Relaxed structures: amorphous SiO2/HfO2 with an oxide layer of 75% Ba and 25% Tl

Each slab has the added oxide between SiO2 below and HfO2 above. Learned potentials melted, quenched and relaxed it. DFT then relaxed only its middle, for up to 12 steps.

A slab (Ba6Hf24O103Si24Tl2), relaxed in r2SCAN:
159
Lattice="10.5 0 0 0 10.5 0 0 0 30" pbc="T T F"
O 10.183 8.895 5.318
O 0.717 1.18 5.541
O 9.416 6.224 5.589
O 10.373 3.712 5.667
O 7.665 4.291 5.939
O 4.187 0.811 6.036
Si 0.645 10.102 6.013
O 5.076 3.48 6.081
Si 9.2 7.764 6.084
O 7.568 8.087 6.138
O 2.51 2.918 6.218
Si 9.216 4.729 6.243
O 2.205 9.547 6.169
Si 0.905 2.618 6.344
O 4.89 8.663 6.491
Si 3.995 2.358 6.61
O 5.842 6.102 6.649
Si 6.223 4.49 6.687
Si 3.746 9.859 6.71
Si 6.169 7.696 6.947
O 10.27 10.38 7.347
O 9.73 7.758 7.619
O 9.373 4.705 7.873
O 0.59 2.769 7.964
O 4.166 2.169 8.23
O 6.368 3.982 8.215
O 3.679 10.112 8.33
Si 9.988 9.17 8.36
O 6.127 0.39 8.512
O 6.428 7.874 8.57
Si 10.389 3.931 8.886
Si 4.596 0.791 8.993
O 8.622 1.647 9.05
O 1.145 4.955 9.038
O 0.977 9.071 8.981
O 8.571 9.499 9.038
Si 7.617 0.351 9.286
O 2.791 7.042 9.343
Si 6.489 4.309 9.794
O 7.103 5.794 10.024
Si 1.81 8.189 10.02
Si 1.916 5.852 10.064
Si 6.544 7.314 10.085
O 9.812 3.526 10.298
O 4.952 4.324 10.354
O 4.475 1 10.573
Tl 1.067 1.474 10.663
Si 8.49 2.121 10.7
O 7.413 0.729 10.834
O 7.308 3.311 10.757
O 0.948 6.988 10.818
O 5.084 7.302 10.851
O 2.46 9.244 11.011
O 7.483 8.146 11.111
O 2.543 4.88 11.203
Si 4.027 4.367 11.652
O 9.493 1.722 11.92
Si 4.434 1.336 12.156
O 3.928 2.902 12.338
Si 4.847 7.097 12.443
Si 2.632 9.354 12.625
O 4.524 5.495 12.733
O 3.367 0.312 12.801
Ba 10.101 5.267 12.769
Si 7.586 8.136 12.764
O 5.796 1.21 12.988
O 3.651 8.06 12.975
O 8.802 7.309 13.316
O 6.178 7.41 13.273
O 7.527 9.665 13.34
O 1.403 9.294 13.58
Si 6.455 0.151 14.091
Ba 9.928 0.896 14.424
O 9.075 3.525 14.484
Ba 6.429 3.618 14.925
O 5.368 9.958 15.011
O 7.29 1.116 15.1
O 10.476 5.587 15.306
Ba 3.194 8.768 15.69
Si 9.415 4.463 15.778
Tl 9.039 7.467 16.045
O 1.632 0.32 16.148
O 4.585 2.166 16.258
O 8.006 5.154 16.335
Hf 6.119 0.825 16.923
Hf 2.856 1.522 17.038
O 9.824 3.602 17.093
O 2.055 3.297 17.289
O 6.979 2.692 17.423
O 7.302 9.767 17.422
O 4.281 10.273 17.388
Hf 8.068 4.059 18.484
Hf 0.752 4.28 18.565
Ba 4.208 4.42 18.555
Ba 0.67 9.565 18.611
O 2.039 5.885 18.768
O 6.53 5.465 18.948
O 9.576 5.622 18.869
O 2.66 0.879 18.99
O 5.939 0.723 19.105
O 9.178 0.338 19.19
O 2.927 8.428 19.419
Hf 7.5 9.712 19.376
Hf 4.217 9.862 19.389
O 9.795 3.156 19.513
O 5.71 8.582 19.826
O 1.866 3.451 19.976
O 8.151 7.942 19.978
O 7.486 2.96 20.224
Hf 6.231 6.692 20.495
Hf 2.265 6.821 20.524
O 0.551 7.97 20.47
O 4.372 2.923 20.571
Hf 9.571 6.62 20.639
Hf 9.358 1.641 20.653
Hf 2.554 1.884 20.763
Hf 5.985 1.872 20.791
O 4.284 6.073 20.891
O 0.721 0.843 21.097
O 4.202 0.375 21.173
O 7.624 0.425 21.201
O 0.749 5.551 21.221
O 7.796 5.681 21.27
O 2.483 1.646 22.827
O 5.982 1.643 22.828
O 9.489 1.648 22.829
O 2.481 6.896 22.826
O 5.986 6.892 22.823
O 9.493 6.898 22.826
O 2.48 4.368 23.024
O 5.982 4.366 23.02
O 9.483 4.369 23.02
O 2.484 9.619 23.027
O 5.983 9.616 23.021
O 9.485 9.618 23.026
Hf 0.734 0.234 23.313
Hf 4.232 0.232 23.312
Hf 7.732 0.23 23.312
Hf 0.732 5.485 23.31
Hf 4.23 5.48 23.306
Hf 7.731 5.481 23.308
Hf 2.479 2.895 24.412
Hf 5.98 2.894 24.412
Hf 9.483 2.897 24.413
Hf 2.483 8.144 24.412
Hf 5.983 8.142 24.41
Hf 9.486 8.146 24.414
O 0.733 1.604 24.785
O 4.231 1.599 24.785
O 7.729 1.599 24.784
O 0.729 4.046 24.839
O 4.231 4.04 24.834
O 7.731 4.041 24.835
O 4.234 6.847 24.779
O 7.734 6.849 24.779
O 0.733 6.852 24.786
O 0.735 9.294 24.842
O 4.235 9.289 24.837
O 7.731 9.29 24.838

A slab (Ba6Hf24O103Si24Tl2), relaxed in r2SCAN:
159
Lattice="10.5 0 0 0 10.5 0 0 0 30" pbc="T T F"
O 1.71 0.561 5.425
O 2.025 3.406 5.553
O 2.77 6.049 5.815
O 9.518 6.581 5.805
O 8.828 3.955 5.864
O 4.935 7.755 5.928
O 2.35 8.626 5.933
O 10.242 9.147 5.899
Si 1.447 2 6.146
O 10.325 1.927 6.269
Si 1.227 9.735 6.268
O 7.623 1.511 6.374
Si 3.375 7.465 6.383
Si 2.111 4.739 6.529
O 7.717 8.217 6.479
Si 8.882 2.516 6.641
Si 9.522 5.212 6.647
Si 9.323 7.994 6.587
Si 6.15 8.318 6.899
O 0.576 4.932 7.027
O 5.924 9.937 6.992
Si 6.875 0.625 7.54
O 2.175 1.933 7.603
O 3.033 4.495 7.824
O 1.116 10.161 7.858
O 8.635 5.38 8.015
O 3.365 7.484 8.009
O 9.944 7.774 8.093
O 8.842 2.826 8.239
O 5.944 7.46 8.279
O 8.086 10.448 8.385
O 5.98 1.523 8.532
Si 1.67 0.915 8.756
Si 8.258 4.146 8.99
Si 4.543 7.228 9.098
O 6.67 3.954 9.213
Si 0.336 8.47 9.226
Si 3.402 4.421 9.389
O 2.72 0.212 9.736
O 0.779 1.899 9.722
Si 5.808 2.652 9.67
O 4.28 3.1 9.69
O 4.288 5.736 9.703
O 10.088 9.704 9.895
Si 8.593 10.305 9.902
O 1.347 7.622 9.986
O 2.095 4.179 10.324
O 4.569 8.239 10.342
O 8.928 4.39 10.415
O 8.619 1.225 10.661
O 7.647 9.271 10.693
Si 1.382 2.841 10.949
O 6.231 2.098 11.143
Si 2.6 0.249 11.401
O 2.431 1.881 11.745
Si 7.615 1.631 11.88
Si 4.457 8.618 11.942
O 4.061 10.242 11.949
O 0.246 3.424 11.95
Si 9.263 4.091 11.963
O 1.459 9.91 12.057
Si 7.4 9.194 12.306
O 8.238 2.961 12.592
Ba 1.143 7.491 12.614
O 5.95 8.624 12.611
O 7.455 0.289 12.792
O 9.162 5.483 12.758
O 3.548 7.677 12.802
O 8.478 8.148 12.912
Tl 5.405 4.68 13.642
Si 8.646 6.731 13.813
Tl 10.466 0.909 14.392
O 7.323 6.278 14.559
Ba 3.607 0.997 14.697
O 9.927 6.987 14.727
O 5.278 2.914 15.225
O 1.567 2.503 15.3
O 8.802 1.822 15.957
Ba 8.831 4.262 16.087
Ba 6.157 7.929 16.488
O 4.175 9.665 16.479
O 0.008 10.481 16.781
Si 9.101 0.722 17.081
Hf 1.881 3.116 17.089
Hf 5.088 3.23 17.137
O 3.498 4.509 17.127
Ba 10.245 8.051 17.071
O 3.576 1.787 17.221
O 7.97 10.013 17.175
O 6.602 4.558 17.257
O 0.5 4.576 17.351
Hf 4.263 0.029 18.183
O 1.272 1.887 18.538
O 8.23 6.774 18.547
O 8.807 1.411 18.612
O 5.742 1.545 18.555
O 5.868 9.352 18.588
O 1.685 6.686 18.664
O 5.238 6.711 18.672
O 8.868 4.283 18.971
Hf 3.422 5.691 18.985
Hf 6.951 5.17 19.145
Hf 7.516 10.311 19.245
O 4.933 4.091 19.327
Hf 0.286 5.157 19.302
O 9.256 9.217 19.485
O 2.167 4.232 19.606
O 3.664 9.299 19.703
Hf 8.879 2.646 20.321
Hf 5.187 8.021 20.287
Ba 1.291 8.982 20.349
Hf 1.63 2.391 20.386
Hf 5.445 2.472 20.401
Hf 8.528 7.618 20.392
O 7.094 3.675 20.563
O 3.55 1.583 20.715
O 0.045 3.723 20.73
O 10.29 6.595 20.73
O 6.985 8.966 20.725
O 7.119 1.188 20.802
O 6.872 6.42 20.836
O 3.708 6.576 20.804
O 0.023 1.182 20.9
O 1.756 2.463 22.513
O 5.257 2.471 22.518
O 8.75 2.467 22.507
O 1.765 7.712 22.508
O 5.272 7.719 22.512
O 8.755 7.713 22.503
O 1.762 5.184 22.709
O 5.261 5.191 22.715
O 8.76 5.185 22.704
O 1.763 10.436 22.7
O 5.262 10.44 22.707
O 8.758 10.44 22.697
Hf 0.009 1.052 22.986
Hf 3.512 1.055 22.998
Hf 7.009 1.059 22.992
Hf 0.011 6.298 22.99
Hf 3.512 6.303 22.997
Hf 7.014 6.306 22.994
Hf 1.757 3.714 24.1
Hf 5.258 3.72 24.105
Hf 8.757 3.715 24.096
Hf 1.763 8.966 24.091
Hf 5.267 8.968 24.097
Hf 8.761 8.967 24.087
O 0.002 2.418 24.461
O 3.504 2.421 24.474
O 7.01 2.425 24.47
O 0.009 4.861 24.524
O 3.506 4.864 24.529
O 7.011 4.869 24.525
O 0.011 7.67 24.456
O 3.517 7.671 24.467
O 7.021 7.675 24.469
O 0.012 10.112 24.511
O 3.512 10.112 24.521
O 7.014 10.118 24.518

A slab (Ba6Hf24O103Si24Tl2), relaxed in r2SCAN:
159
Lattice="10.5 0 0 0 10.5 0 0 0 30" pbc="T T F"
O 8.546 9.016 5.344
O 9.991 1.163 5.541
O 8.214 6.169 5.574
O 1.482 3.083 5.969
O 9.409 3.753 5.987
Si 7.879 7.685 6.108
Si 9.007 10.452 6.096
O 6.736 4.058 6.17
O 7.59 0.715 6.312
Si 10.462 2.546 6.33
O 2.165 5.665 6.253
O 6.249 7.796 6.263
Si 8.198 4.75 6.417
O 4.088 3.887 6.59
O 3.49 7.952 6.556
Si 2.477 4.132 6.737
O 5.176 10.099 6.779
Si 4.969 8.501 7.001
Si 5.566 3.624 7.218
Si 2.273 7.023 7.151
O 0.841 7.789 7.2
Si 6.334 0.602 7.331
O 9.816 9.944 7.421
O 5.664 2.043 7.531
O 8.616 7.689 7.545
O 10.492 2.224 7.913
Si 10.016 8.405 7.922
O 8.33 4.993 8.034
O 2.137 4.033 8.322
O 5.89 4.426 8.617
O 4.992 8.235 8.59
O 6.987 0.029 8.696
O 2.608 6.528 8.676
Si 7.31 4.896 9.298
Si 10.287 1.884 9.486
Si 2.381 5.135 9.516
O 6.915 6.516 9.475
O 10.099 8.314 9.537
O 8.673 1.732 9.673
O 0.6 0.537 10.084
Si 7.582 0.62 10.089
Si 5.082 8.227 10.136
O 3.655 4.383 10.301
O 0.223 3.007 10.562
O 1.313 5.427 10.631
O 4.253 9.546 10.624
O 4.221 6.943 10.698
O 8.364 9.935 10.833
O 7.709 4.855 10.873
Si 9.32 8.664 10.903
O 6.422 8.238 11.023
Si 7.198 6.634 11.08
O 6.531 1.242 11.155
Si 0.835 0.071 11.638
O 8.676 7.318 11.581
Si 3.616 3.93 11.831
O 10.478 9.195 11.954
Si 0.656 2.981 12.133
O 4.829 2.936 12.222
Si 4.56 6.67 12.237
Si 3.85 9.622 12.168
O 2.302 10.102 12.156
O 2.303 3.092 12.252
O 6.142 6.28 12.403
Si 5.678 1.592 12.493
O 0.388 1.344 12.575
Ba 0.768 6.397 12.696
O 3.714 5.356 12.762
O 4.741 0.28 12.875
O 4.072 8.131 12.944
O 0.043 3.972 13.192
O 6.53 1.786 13.861
Tl 2.382 1.258 14.704
Ba 7.179 7.209 14.723
O 6.512 4.373 14.779
O 9.637 6.981 14.989
Si 7.005 2.894 15.053
Ba 9.262 0.3 15.198
O 8.578 2.616 15.165
O 1.91 6.178 15.529
O 1.027 9.463 15.586
Ba 10.127 4.337 15.843
Ba 4.33 4.967 16.012
Hf 0.668 7.576 15.974
Tl 5.139 0.163 16.074
O 7.299 9.539 16.287
O 6.376 2.299 16.488
O 1.301 2.382 16.522
O 6.121 6.547 16.796
O 0.408 7.35 17.945
Ba 1.932 9.855 18.008
O 8.57 0.859 18.168
O 3.461 1.388 18.168
Hf 1.932 2.749 18.32
O 5.776 4.283 18.283
O 8.27 4.443 18.262
O 3.098 4.506 18.306
O 3.083 7.537 18.322
O 8.342 7.748 18.302
Hf 7.328 9.58 18.269
Hf 6.99 2.612 18.502
O 0.528 4.332 18.529
Hf 6.89 6.152 18.5
O 6.034 0.652 18.726
Hf 1.761 6.05 18.826
O 5.837 8.404 18.868
O 0.71 1.643 19.369
Hf 9.654 7.844 19.846
O 0.211 9.521 19.781
Hf 9.594 0.734 19.913
Hf 4.413 1.068 19.889
Hf 4.482 4.358 19.885
Hf 9.503 4.514 19.876
Hf 4.29 7.806 19.874
O 5.524 6.12 20.014
O 5.706 2.682 20.137
O 8.502 2.65 20.245
O 8.281 6.101 20.343
O 0.323 6.188 20.252
O 8.229 9.582 20.311
O 3.5 9.704 20.26
O 3.108 2.716 20.356
O 3.031 6.058 20.422
O 4.246 0.88 22.012
O 9.498 0.882 22.021
O 4.245 4.384 22.014
O 9.495 4.385 22.021
O 4.247 7.882 22.012
O 9.498 7.881 22.02
O 1.719 0.887 22.212
O 6.971 0.889 22.212
O 1.717 4.386 22.209
O 6.97 4.388 22.212
O 1.72 7.886 22.211
O 6.971 7.888 22.214
Hf 2.833 2.638 22.497
Hf 8.085 2.638 22.504
Hf 2.834 6.136 22.497
Hf 8.085 6.137 22.506
Hf 2.835 9.636 22.497
Hf 8.086 9.638 22.505
Hf 0.25 0.886 23.604
Hf 5.498 0.886 23.597
Hf 0.25 4.386 23.603
Hf 5.498 4.386 23.598
Hf 0.25 7.886 23.603
Hf 5.498 7.886 23.599
O 1.396 2.637 24.025
O 4.203 2.635 23.968
O 6.644 2.637 24.025
O 9.455 2.638 23.977
O 1.398 6.135 24.024
O 4.205 6.138 23.969
O 6.645 6.136 24.026
O 9.456 6.138 23.979
O 1.397 9.637 24.024
O 4.205 9.634 23.97
O 6.645 9.639 24.025
O 9.457 9.634 23.978

A slab (Ba6Hf24O103Si24Tl2), relaxed in r2SCAN:
159
Lattice="10.5 0 0 0 10.5 0 0 0 30" pbc="T T F"
O 1.194 2.421 5.37
O 9.444 0.815 5.73
O 3.773 2.955 5.795
O 1.853 4.984 5.753
O 1.628 7.661 5.848
O 5.391 8.342 6.004
O 7.312 9.922 6.029
O 5.031 0.62 6.144
Si 2.246 3.444 6.088
O 3.962 6.274 6.074
O 1.341 10.381 6.149
Si 0.433 1.247 6.192
O 9.752 8.802 6.319
Si 2.404 6.354 6.443
O 6.418 5.698 6.575
Si 0.856 8.887 6.587
Si 5.823 9.786 6.618
Si 8.786 10.09 6.582
Si 4.861 2.137 6.702
O 6.269 3.005 6.715
Si 5.295 6.881 6.718
Si 6.443 4.4 7.567
O 0.125 1.775 7.696
O 2.088 3.343 7.687
O 2.34 6.485 8.072
O 1.108 8.76 8.184
O 5.719 9.681 8.246
O 8.699 10.322 8.197
O 4.353 1.982 8.254
O 5.27 7.155 8.32
O 5.158 4.375 8.563
O 7.704 4.504 8.598
Si 0.986 2.712 8.675
Si 1.553 7.498 9.086
Si 5.941 8.342 9.175
O 0.121 3.906 9.323
Si 4.78 3.027 9.352
O 7.548 8.284 9.418
Si 8.406 9.672 9.646
O 0.401 6.601 9.741
O 1.454 1.755 9.886
O 6.046 2.35 10.006
O 2.438 8.239 10.229
Si 7.808 4.381 10.305
O 7.471 0.232 10.44
O 3.595 3.04 10.4
Si 0.144 5.141 10.376
O 5.249 8.47 10.608
O 9.685 9.409 10.556
Si 2.657 1.83 10.948
O 9.095 5.219 10.859
O 3.287 0.333 11.033
Si 7.077 1.662 11
O 8.181 2.883 10.984
O 6.462 4.954 11.053
Si 2.584 9.383 11.383
O 1.309 4.926 11.509
O 1.201 9.755 12.056
O 3.969 4.866 12.187
Si 5.112 8.316 12.201
Si 10.055 9.596 12.172
O 2.27 2.584 12.345
Si 5.578 5.202 12.449
O 6.426 1.51 12.476
Si 2.471 4.251 12.509
O 3.524 8.58 12.481
O 5.58 6.859 12.711
O 9.365 0.365 12.856
O 9.805 8.198 12.941
O 5.945 9.448 13.009
Si 5.807 0.501 13.662
O 6.202 4.482 13.716
Ba 1.42 7.14 13.867
O 2.101 4.557 14.016
O 4.322 0.815 14.081
Ba 8.417 2.426 14.074
Ba 8.014 8.665 14.663
O 1.742 9.393 14.833
O 6.874 0.585 14.865
Ba 2.376 2.016 15.071
Tl 4.002 9.213 15.765
Ba 5.308 4.957 16.227
O 9.522 9.914 16.269
Tl 9.304 5.651 16.354
Hf 0.867 9.394 16.557
O 7.4 7.108 16.728
O 2.191 0.37 17.017
O 3.242 3.512 16.999
O 7.871 3.908 16.961
O 1.635 7.562 16.965
Ba 7.633 0.296 17.852
O 3.491 5.842 18.618
O 5.973 8.948 18.581
O 6.371 2.382 18.692
Hf 2.474 4.01 18.673
O 0.952 5.451 18.678
O 6.079 5.544 18.695
Hf 7.223 7.353 18.684
O 1.353 2.212 18.849
O 3.338 9.054 18.839
O 0.82 9.319 18.754
Hf 7.502 4.059 18.91
Hf 2.17 7.362 18.932
Hf 2.272 0.313 19
O 8.642 5.891 19.196
O 8.661 8.58 19.287
O 9.274 0.66 19.875
O 9.194 3.584 19.929
O 3.941 0.7 19.965
O 3.907 3.72 20.069
Hf 4.908 9.135 20.23
Hf 5.31 2.126 20.338
Hf 10.279 5.462 20.266
Hf 4.806 5.692 20.303
Hf 10.071 9.359 20.308
Hf 10.498 2.15 20.352
O 0.74 7.358 20.592
O 3.672 7.37 20.59
O 6.244 7.346 20.695
O 6.268 0.334 20.818
O 1.166 0.373 20.815
O 1.097 3.943 20.833
O 6.387 3.958 20.814
O 5.124 2.142 22.43
O 10.375 2.144 22.428
O 5.123 5.645 22.429
O 10.373 5.645 22.427
O 5.123 9.143 22.427
O 10.374 9.146 22.427
O 2.402 2.136 22.625
O 7.652 2.138 22.625
O 2.402 5.635 22.624
O 7.652 5.636 22.627
O 2.402 9.137 22.624
O 7.652 9.137 22.624
Hf 1.288 0.387 22.913
Hf 6.539 0.386 22.912
Hf 1.289 3.886 22.913
Hf 6.539 3.888 22.914
Hf 1.29 7.387 22.911
Hf 6.539 7.387 22.913
Hf 3.875 2.136 24.014
Hf 9.126 2.137 24.014
Hf 3.874 5.636 24.014
Hf 9.126 5.637 24.012
Hf 3.875 9.135 24.012
Hf 9.125 9.136 24.013
O 2.73 0.386 24.439
O 5.17 0.388 24.385
O 7.98 0.387 24.437
O 10.421 0.391 24.386
O 2.729 3.885 24.439
O 5.17 3.891 24.385
O 7.98 3.886 24.441
O 10.421 3.892 24.383
O 2.729 7.385 24.437
O 5.17 7.391 24.386
O 7.98 7.386 24.438
O 10.421 7.392 24.383

A slab (Ba6Hf24O103Si24Tl2), relaxed in r2SCAN:
159
Lattice="10.5 0 0 0 10.5 0 0 0 30" pbc="T T F"
O 4.05 3.231 5.445
O 6.595 4.036 5.518
O 1.349 4.02 5.698
O 7.47 6.649 5.708
O 6.12 1.372 5.855
O 3.249 5.728 5.928
O 5.039 7.69 5.863
Si 5.555 2.891 6.03
O 9.084 4.483 6.116
O 6.96 9.418 6.065
Si 2.902 4.169 6.178
Si 7.578 5.099 6.282
Si 6.583 7.89 6.345
O 8.576 0.774 6.536
Si 0.034 3.964 6.682
Si 3.808 7.034 6.692
Si 7.029 0.372 6.791
O 2.605 8.134 6.802
O 0.534 10.145 7.034
O 0.008 2.388 7.07
Si 9.966 0.881 7.346
O 5.448 2.96 7.636
Si 1.488 8.949 7.688
O 2.979 3.756 7.769
O 6.995 5.216 7.817
O 0.316 5.029 7.874
O 6.71 7.757 7.969
O 4.504 6.445 8.066
O 0.514 7.755 8.244
O 6.599 0.377 8.415
Si 6.077 6.374 8.536
Si 4.164 3.02 8.593
O 2.411 9.719 8.773
O 9.461 0.794 8.876
Si 0.559 6.25 8.884
O 3.743 1.508 9.002
Si 2.662 0.53 9.703
O 1.947 6.333 9.712
O 1.265 1.349 9.932
O 9.818 6.174 9.895
Si 6.362 10.295 9.939
O 4.798 3.575 9.978
O 6.041 6.45 10.141
O 5.293 9.056 10.212
Si 10.185 1.17 10.296
O 7.652 9.644 10.692
O 5.968 1.145 10.785
O 9.635 2.578 10.909
Si 5.679 2.749 11.129
Si 2.139 7.156 11.121
Si 5.295 7.599 11.073
O 3.228 0.119 11.164
O 7.158 3.484 11.248
O 3.728 7.093 11.334
O 9.961 10.399 11.271
O 1.604 8.666 11.402
Si 9.872 6.346 11.485
Si 8.818 9.373 11.775
Si 8.665 3.438 11.921
O 9.288 7.803 11.883
O 0.964 6.316 12.025
O 9.067 5.082 12.069
Si 2.25 9.927 12.331
O 4.872 2.908 12.483
Tl 2.418 3.003 12.519
O 5.994 7.663 12.486
O 1.43 0.655 12.947
O 8.357 9.727 13.286
O 8.645 3.002 13.424
Ba 5.491 10.053 13.46
O 3.009 9.219 13.555
Ba 6.377 5.015 13.692
Ba 0.758 7.153 14.719
O 6.23 2.655 14.862
Si 8.616 9.553 14.932
O 3.433 2.854 15.296
O 8.8 7.964 15.286
O 9.862 10.416 15.427
Ba 2.002 0.395 15.47
O 7.194 10.071 15.527
Si 4.967 2.34 15.745
O 2.729 5.902 15.705
Ba 8.582 2.303 15.829
O 4.851 8.556 15.806
O 4.799 0.769 16.094
O 7.02 5.631 16.403
O 1.903 8.571 16.627
Hf 3.242 4.29 16.779
O 10.053 5.718 16.762
Hf 3.587 7.424 16.827
Hf 8.513 6.84 16.991
O 5.068 3.288 17.087
Hf 5.834 9.764 17.065
O 4.454 5.653 17.553
O 7.357 8.555 17.902
O 7.882 0.616 17.975
O 7.676 3.402 18.151
Hf 6.301 4.873 18.184
O 9.947 8.091 18.343
O 4.825 8.194 18.339
O 2.38 3.731 18.453
O 2.803 10.355 18.452
Hf 1.411 8.966 18.614
O 2.331 7.07 18.657
O 5.437 0.375 18.926
O 7.783 6.168 18.896
Hf 8.832 9.683 19.026
Hf 6.822 1.909 19.14
Ba 0.191 5.543 19.292
O 0.122 10.422 19.266
O 5.395 3.366 19.621
Hf 6.492 7.743 19.628
O 5.418 6.03 19.916
Hf 3.888 10.353 20.125
Tl 10.361 2.115 20.245
Hf 3.537 3.514 20.157
Hf 3.696 7.072 20.201
O 2.952 1.696 20.633
O 2.448 8.808 20.56
O 7.886 8.84 20.564
O 7.879 1.648 20.673
O 2.683 5.297 20.697
O 5.039 8.661 20.717
O 3.895 0.026 22.327
O 9.143 0.027 22.32
O 3.892 3.523 22.327
O 9.141 3.524 22.322
O 3.89 7.021 22.321
O 9.139 7.022 22.316
O 1.365 0.026 22.521
O 6.612 0.022 22.517
O 1.362 3.524 22.521
O 6.611 3.521 22.52
O 1.358 7.024 22.51
O 6.609 7.023 22.51
Hf 2.478 1.775 22.811
Hf 7.727 1.773 22.804
Hf 2.475 5.275 22.805
Hf 7.725 5.273 22.799
Hf 2.476 8.773 22.802
Hf 7.725 8.772 22.797
Hf 5.14 0.02 23.912
Hf 10.389 0.022 23.908
Hf 5.139 3.522 23.913
Hf 10.387 3.523 23.91
Hf 5.139 7.021 23.905
Hf 10.387 7.023 23.902
O 1.032 1.774 24.335
O 3.841 1.776 24.291
O 6.284 1.77 24.331
O 9.09 1.775 24.282
O 1.031 5.276 24.329
O 3.84 5.276 24.282
O 6.284 5.274 24.327
O 9.088 5.278 24.278
O 1.033 8.77 24.327
O 3.842 8.771 24.277
O 6.285 8.769 24.327
O 9.091 8.774 24.272

A slab (Ba6Hf24O103Si24Tl2), relaxed in r2SCAN:
159
Lattice="10.5 0 0 0 10.5 0 0 0 30" pbc="T T F"
O 5.556 5.339 5.494
O 2.915 6.08 5.521
O 3.831 10.454 5.533
O 4.749 7.971 5.614
O 6.627 9.704 5.637
O 1.243 9.675 5.768
O 7.293 3.114 6.046
Si 4.431 6.442 5.999
O 9.223 9.119 6.036
Si 5.069 9.499 6.073
O 1.045 4.351 6.154
O 0.517 7.113 6.153
Si 2.395 0.167 6.331
O 1.891 1.73 6.386
Si 1.555 5.878 6.41
O 9.864 2.401 6.457
Si 6.113 4.17 6.492
Si 0.204 8.68 6.544
Si 7.862 9.688 6.714
Si 0.844 2.901 6.891
Si 8.362 2.306 7.023
O 4.822 3.277 6.964
O 8.015 0.734 7.202
O 4.457 6.346 7.613
O 5.171 9.845 7.672
O 6.718 4.893 7.831
O 2.683 10.059 7.818
O 7.599 8.615 7.929
O 1.917 5.953 7.991
O 0.293 8.938 8.151
Si 4.509 2.993 8.544
O 8.348 3.036 8.494
O 0.941 3.118 8.504
O 3.85 1.557 8.743
Si 3.371 5.82 8.676
Si 4.021 10.445 8.653
Si 7.117 3.914 9.075
O 3.652 4.265 9.093
O 5.863 2.957 9.426
O 8.412 6.753 9.401
Si 7.894 8.266 9.457
O 9.767 4.632 9.783
Si 0.223 9.046 9.788
Si 0.613 3.792 9.947
O 3.321 6.658 10.063
O 9.119 9.113 10.123
O 4.235 9.765 10.078
O 0.919 7.708 10.435
O 6.564 8.408 10.355
O 7.365 4.71 10.463
Si 8.761 5.637 10.515
O 0.845 10.382 10.483
O 1.562 4.956 10.571
O 0.565 2.541 10.933
Si 1.895 6.51 10.948
Si 5.309 9.13 11.153
Si 0.706 1.085 11.622
Ba 5.077 5.352 11.904
O 9.155 6.202 11.917
O 5.956 10.375 11.952
O 4.65 8.072 12.123
O 9.861 0.829 12.481
O 2.091 1.117 12.496
O 2.189 6.505 12.524
Tl 8.214 8.296 12.94
O 4.649 1.881 12.989
O 7.346 1.676 13.15
Si 5.934 0.875 13.258
O 2.759 3.613 13.376
Si 3.082 2.021 13.515
O 6.74 6.272 13.563
Si 8.91 1.554 13.67
O 9.507 3.023 13.949
Tl 9.121 5.28 14.152
Hf 2.426 5.427 14.267
Ba 3.627 8.947 14.266
O 4.362 5.721 14.51
O 5.727 0.065 14.622
Si 5.896 6.223 14.947
O 9.045 0.641 14.987
O 2.888 1.389 14.983
O 1.915 7.113 15.415
O 1.269 4.629 15.641
O 5.687 7.639 15.693
O 6.59 5.043 15.829
Ba 0.511 2.21 16.038
Ba 7.542 9.544 16.311
Hf 0.443 6.307 16.548
O 9.712 7.834 16.916
O 9.45 4.902 17.243
Ba 4.398 1.479 17.428
Hf 7.414 4.517 17.558
O 6.601 2.803 17.983
Ba 4.572 7.566 18.172
O 9.678 2.366 18.294
O 5.752 9.922 18.363
O 6.451 5.988 18.453
O 0.95 6.395 18.492
O 1.509 3.377 18.731
O 0.583 9.907 18.716
Hf 9.925 8.121 18.924
Hf 10.164 4.244 19.073
O 8.465 9.506 19.104
Hf 9.613 0.8 19.403
O 4.49 2.998 19.423
O 8.129 4.198 19.621
O 8.927 6.647 19.699
O 2.868 0.99 19.771
O 2.899 8.204 19.965
Hf 6.413 2.835 20.114
Hf 6.642 10.006 20.126
O 7.87 1.25 20.166
Hf 2.724 3.086 20.243
O 3.179 5.085 20.317
Hf 1.885 9.933 20.325
Hf 7.132 6.192 20.353
Hf 1.88 6.462 20.41
O 6.123 8.031 20.591
O 0.393 1.019 20.841
O 5.544 1.055 20.835
O 0.468 4.831 20.802
O 0.442 8.175 20.77
O 5.921 4.665 20.887
O 1.723 2.899 22.439
O 6.973 2.899 22.437
O 1.724 6.399 22.441
O 6.974 6.4 22.439
O 1.727 9.893 22.444
O 6.975 9.896 22.44
O 4.447 2.907 22.633
O 9.696 2.898 22.631
O 4.445 6.409 22.635
O 9.697 6.402 22.635
O 4.447 9.904 22.634
O 9.698 9.898 22.634
Hf 0.312 1.149 22.922
Hf 5.562 1.155 22.921
Hf 0.312 4.65 22.922
Hf 5.561 4.657 22.921
Hf 0.316 8.15 22.926
Hf 5.564 8.156 22.923
Hf 2.976 2.905 24.023
Hf 8.224 2.898 24.021
Hf 2.976 6.405 24.027
Hf 8.227 6.399 24.024
Hf 2.979 9.903 24.028
Hf 8.227 9.898 24.024
O 9.371 1.149 24.446
O 1.681 1.155 24.396
O 4.122 1.156 24.445
O 6.929 1.153 24.395
O 9.371 4.647 24.445
O 1.68 4.655 24.397
O 4.122 4.657 24.447
O 6.93 4.653 24.395
O 1.685 8.15 24.402
O 6.934 8.15 24.397
O 4.128 8.157 24.454
O 9.376 8.15 24.452
